Relaxed crystal structures

BaAuTl2Bi (Cmcm), relaxed in r2SCAN:
{"group": "Cmcm", "cell": {"a": 7.145, "b": 12.596, "c": 7.123}, "sites": [["Au", "4c", 0, 0.1265, 0.25], ["Bi", "4c", 0, 0.3482, 0.25], ["Tl", "8e", 0.2323, 0, 0], ["Ba", "4c", 0, 0.7389, 0.25]]}

BaCd2PbBi (Cmcm), relaxed in r2SCAN:
{"group": "Cmcm", "cell": {"a": 6.73, "b": 14.198, "c": 6.705}, "sites": [["Pb", "4c", 0, 0.1338, 0.25], ["Bi", "4c", 0, 0.3678, 0.25], ["Cd", "8e", 0.2411, 0, 0], ["Ba", "4c", 0, 0.7471, 0.25]]}

KPtPb2Bi (Cmcm), no spin, relaxed in r2SCAN:
{"group": "Cmcm", "cell": {"a": 7.451, "b": 11.626, "c": 7.2}, "sites": [["Pt", "4c", 0, 0.1107, 0.25], ["Bi", "4c", 0, 0.3426, 0.25], ["Pb", "8e", 0.2271, 0, 0], ["K", "4c", 0, 0.7409, 0.25]]}

RbPd2PbBi (Cmcm), no spin, relaxed in r2SCAN:
{"group": "Cmcm", "cell": {"a": 6.878, "b": 12.034, "c": 6.894}, "sites": [["Pb", "4c", 0, 0.0849, 0.25], ["Bi", "4c", 0, 0.3825, 0.25], ["Pd", "8e", 0.2749, 0, 0], ["Rb", "4c", 0, 0.7475, 0.25]]}

KCd2SnBi (Cmcm), no spin, relaxed in r2SCAN:
{"group": "Cmcm", "cell": {"a": 7.148, "b": 12.326, "c": 7.145}, "sites": [["Sn", "4c", 0, 0.1274, 0.25], ["Bi", "4c", 0, 0.3691, 0.25], ["Cd", "8e", 0.2353, 0, 0], ["K", "4c", 0, 0.7444, 0.25]]}

BaCd2TlBi (Cmcm), no spin, relaxed in r2SCAN:
{"group": "Cmcm", "cell": {"a": 6.965, "b": 13.347, "c": 6.808}, "sites": [["Tl", "4c", 0, 0.1285, 0.25], ["Bi", "4c", 0, 0.3634, 0.25], ["Cd", "8e", 0.2394, 0, 0], ["Ba", "4c", 0, 0.7452, 0.25]]}

BaMn2BiSb (Cmcm), relaxed in r2SCAN:
{"group": "Cmcm", "cell": {"a": 6.32, "b": 14.565, "c": 6.318}, "sites": [["Sb", "4c", 0, 0.1127, 0.25], ["Bi", "4c", 0, 0.3824, 0.25], ["Mn", "8e", 0.2456, 0, 0], ["Ba", "4c", 0, 0.7495, 0.25]]}

BaMg2BiSb (Cmcm), relaxed in r2SCAN:
{"group": "Cmcm", "cell": {"a": 6.52, "b": 14.962, "c": 6.519}, "sites": [["Sb", "4c", 0, 0.1163, 0.25], ["Bi", "4c", 0, 0.3779, 0.25], ["Mg", "8e", 0.2482, 0, 0], ["Ba", "4c", 0, 0.7499, 0.25]]}
